Relaxed structures: Fd-3m Gd2Sn2O7(110) on F-43m InAs(110)

1 cell of Gd2Sn2O7(110) on 3 of InAs(110), with [1-10] along [1-1-2]; the film is strained by +1.1% and +1.1% in the plane and −0.7% along its normal. The learned potential PET-MAD placed the film on the substrate, for up to three pairs of terminations. DFT then relaxed up to 6 Å on each side of the interface, with the rest of the substrate held and the rest of the film rigid, and the same atoms of each slab alone.

The interface (33 As, 20 Gd, 33 In, 70 O and 20 Sn atoms), relaxed in r2SCAN+rVV10:
176
Lattice="4.3047 6.0877 0 -8.6093 6.0877 0 0 0 56" pbc="T T F"
As -2.147 1.722 6.99
As -6.452 7.81 6.99
As -2.147 7.81 6.99
In 0.003 0.433 7.723
In -4.302 6.521 7.723
In 0.003 6.521 7.723
In -2.143 3.034 9.302
In -6.447 9.122 9.302
In -2.143 9.122 9.302
As -4.296 4.554 9.425
As 0.009 4.554 9.425
As -4.296 10.642 9.425
As -2.148 1.553 11.517
As -6.453 7.641 11.517
As -2.148 7.641 11.517
In 0.003 0.021 11.577
In -4.301 6.109 11.577
In 0.003 6.109 11.577
In -2.152 3.044 13.694
In 2.152 3.044 13.694
As -4.305 4.566 13.694
As 0 4.566 13.694
In -2.152 9.132 13.694
As -4.305 10.653 13.694
In 0 0 15.846
As -2.152 1.522 15.846
In -4.305 6.088 15.846
In 0 6.088 15.846
As -6.457 7.61 15.846
As -2.152 7.61 15.846
In -2.152 3.044 17.998
In 2.152 3.044 17.998
As -4.305 4.566 17.998
As 0 4.566 17.998
In -2.152 9.132 17.998
As -4.305 10.653 17.998
In 0 0 20.151
As -2.152 1.522 20.151
In -4.305 6.088 20.151
In 0 6.088 20.151
As -6.457 7.61 20.151
As -2.152 7.61 20.151
In -2.152 3.044 22.303
In 2.152 3.044 22.303
As -4.305 4.566 22.303
As 0 4.566 22.303
In -2.152 9.132 22.303
As -4.305 10.653 22.303
In -4.384 6.143 24.395
In 4.215 6.082 24.422
In -0.016 6.159 24.424
As -6.565 7.6 24.394
As -2.173 1.62 24.545
As -2.199 7.633 24.493
As -4.412 10.463 26.425
As -4.465 4.589 26.525
In 1.989 2.974 26.563
In -2.161 3.379 26.577
As 0.038 4.759 26.654
In -2.22 9.003 26.784
In 3.946 6.149 28.269
In -4.378 6.467 28.309
As -6.721 7.505 28.632
As -2.352 1.807 28.687
In -0.24 6.22 28.87
As -2.339 7.814 29.173
O -1.822 2.304 30.35
O 0.278 5.019 30.527
Sn 2.59 5.513 30.736
Gd 0.529 2.603 30.95
O -8.39 6.284 31.229
O -5.928 9.643 31.207
O 1.911 6.173 32.537
Gd -2.79 2.68 32.644
O -2.912 5.001 32.553
O -6.663 7.65 32.642
O -0.548 3.307 32.708
Sn -7.242 5.699 32.732
Gd -0.66 5.652 32.663
O -0.502 7.863 32.671
Sn -4.999 8.813 32.747
O -3.247 9.792 32.66
O -5.808 5.123 34.016
O -3.991 7.678 34.042
Sn -3.817 5.631 34.301
O -8.362 6.257 34.291
Gd -1.701 8.705 34.297
O -5.917 9.721 34.272
Sn 2.546 5.708 34.45
Gd 0.381 2.659 34.567
O -1.927 1.647 34.714
O -3.742 3.625 34.729
O 0.577 5.183 34.714
O -1.907 6.234 34.748
O -4.611 6.184 36.202
O -2.806 9.489 36.235
Sn -2.833 2.639 36.272
O -0.994 3.638 36.264
O 3.298 5.16 36.276
Gd -7.074 5.665 36.305
Sn -0.666 5.705 36.275
O -0.314 7.724 36.298
O -7.064 7.935 36.328
Gd -4.934 8.71 36.311
O -1.903 1.64 37.81
O -3.719 3.64 37.81
O 0.588 5.151 37.811
O -1.906 6.215 37.812
Gd 0.417 2.638 38.091
Sn -3.887 5.684 38.093
Sn 2.57 5.683 38.091
Gd -1.736 8.729 38.094
O -5.868 5.154 38.374
O -8.363 6.215 38.372
O -4.055 7.728 38.374
O -5.872 9.726 38.372
Gd -2.811 2.637 39.924
O -0.666 3.405 39.924
O -3.131 5.138 39.923
Sn -7.116 5.684 39.924
Gd -0.659 5.681 39.923
O 1.814 6.228 39.923
O -6.79 7.739 39.925
O -0.651 7.96 39.922
Sn -4.964 8.727 39.923
O -3.134 9.715 39.922
O -5.869 5.151 41.474
O -8.363 6.215 41.474
O -4.055 7.728 41.473
O -5.871 9.728 41.473
Gd 0.417 2.641 41.756
Sn -3.887 5.683 41.753
Sn 2.57 5.684 41.755
Gd -1.735 8.725 41.754
O -1.902 1.641 42.036
O -3.719 3.638 42.035
O 0.589 5.154 42.036
O -1.906 6.215 42.034
Sn -2.811 2.639 43.586
O -0.982 3.627 43.585
O 3.326 5.138 43.585
Gd -7.116 5.681 43.585
Sn -0.659 5.684 43.586
O -4.643 6.228 43.586
O -0.334 7.739 43.587
O -7.108 7.96 43.585
Gd -4.963 8.725 43.586
O -2.818 9.493 43.586
O -1.873 1.653 45.092
O -3.756 3.646 45.094
O 0.583 5.127 45.09
O -1.92 6.238 45.094
Gd 0.333 2.698 45.258
Sn 2.558 5.691 45.355
Gd -1.689 8.697 45.521
Sn -3.833 5.646 45.561
O -8.351 6.275 45.631
O -5.934 9.694 45.636
O -5.837 5.171 45.843
O -4.05 7.694 45.849
O -0.521 3.303 47.147
O 1.803 6.223 47.112
O -0.499 7.854 47.098
Gd -2.791 2.635 47.191
Sn -7.255 5.68 47.219
Gd -0.645 5.667 47.188
Sn -5.004 8.858 47.221
O -3.2 9.765 47.225
O -2.871 4.966 47.278
O -6.595 7.597 47.531
O -8.429 6.175 48.783
O -5.866 9.799 48.784
Gd 0.417 2.646 48.895
Sn 2.418 5.792 48.944
O -1.788 1.755 49.197
O 0.519 5.015 49.198

The strained slab of Fd-3m Gd2Sn2O7(110) alone (20 Gd, 70 O and 20 Sn atoms), relaxed in r2SCAN+rVV10:
110
Lattice="4.3047 6.0877 0 -8.6093 6.0877 0 0 0 32" pbc="T T F"
O -1.901 1.938 6.69
O 0.422 5.224 6.689
Gd 0.345 2.815 6.963
Sn 2.317 5.985 6.953
O 0.069 0.283 7.123
O 2.64 3.918 7.123
O -6.677 7.78 8.31
O -2.964 5.154 8.616
Gd -2.879 2.815 8.69
O -0.598 3.482 8.736
Sn -7.374 5.896 8.688
Gd -0.73 5.854 8.691
O -0.614 8.058 8.737
Sn -5.133 9.065 8.688
O -3.34 9.987 8.694
O 1.733 6.399 8.796
O -5.937 5.369 10.02
O -4.156 7.885 10.018
O 0.147 0.405 10.268
O 2.55 3.805 10.268
Sn -3.932 5.839 10.31
Gd -1.827 8.915 10.326
Sn 2.446 5.895 10.58
Gd 0.202 2.916 10.686
O -2.008 1.857 10.838
O -3.894 3.844 10.803
O 0.464 5.353 10.84
O -2.038 6.467 10.805
O -4.732 6.405 12.245
Sn -2.975 2.859 12.336
O 3.23 5.34 12.341
Gd -7.166 5.87 12.326
Sn -0.804 5.929 12.338
Gd -5.041 8.88 12.329
O -2.926 9.693 12.277
O 1.415 2.058 12.375
O -1.142 3.866 12.35
O -0.443 7.937 12.369
O -2.029 1.853 13.87
O -3.846 3.854 13.87
O 0.461 5.365 13.871
O -2.033 6.429 13.871
Gd 0.29 2.851 14.151
Sn -4.014 5.898 14.152
Sn 2.443 5.896 14.15
Gd -1.863 8.942 14.153
O 0.119 0.341 14.431
O 2.611 3.852 14.432
O -5.995 5.368 14.433
O -4.182 7.942 14.434
Gd -2.938 2.851 15.983
O -0.792 3.619 15.983
O -3.258 5.351 15.982
Sn -7.243 5.897 15.983
Gd -0.786 5.894 15.983
O 1.687 6.441 15.983
O -6.917 7.952 15.985
O -0.778 8.173 15.982
Sn -5.091 8.941 15.983
O -3.261 9.928 15.982
O 0.119 0.341 17.534
O 2.611 3.854 17.532
O -5.996 5.365 17.533
O -4.182 7.941 17.532
Gd 0.29 2.854 17.816
Sn -4.014 5.896 17.813
Sn 2.443 5.898 17.814
Gd -1.862 8.939 17.813
O -2.029 1.854 18.096
O -3.846 3.852 18.094
O 0.462 5.368 18.096
O -2.033 6.428 18.094
O 1.374 2.086 19.644
Sn -2.938 2.853 19.645
O -1.109 3.841 19.644
O 3.199 5.351 19.645
Gd -7.243 5.894 19.645
Sn -0.786 5.897 19.646
O -4.77 6.441 19.645
O -0.46 7.952 19.647
Gd -5.09 8.938 19.645
O -2.945 9.707 19.645
O 0.456 5.341 21.15
O -2 1.867 21.152
O -3.882 3.859 21.153
O -2.047 6.451 21.154
Gd 0.206 2.911 21.317
Sn 2.431 5.904 21.414
Sn -3.96 5.86 21.62
Gd -1.816 8.91 21.581
O 0.131 0.401 21.691
O 2.549 3.82 21.696
O -5.964 5.385 21.902
O -4.177 7.907 21.908
O -0.648 3.517 23.207
Gd -0.772 5.88 23.248
O 1.677 6.436 23.172
O -0.626 8.067 23.157
Gd -2.918 2.848 23.25
O -2.998 5.179 23.338
Sn -7.381 5.894 23.279
Sn -5.131 9.072 23.281
O -3.326 9.978 23.284
O -6.722 7.81 23.591
O 0.053 0.3 24.843
O 2.616 3.925 24.843
Gd 0.29 2.86 24.954
Sn 2.291 6.005 25.003
O -1.915 1.968 25.257
O 0.392 5.229 25.258
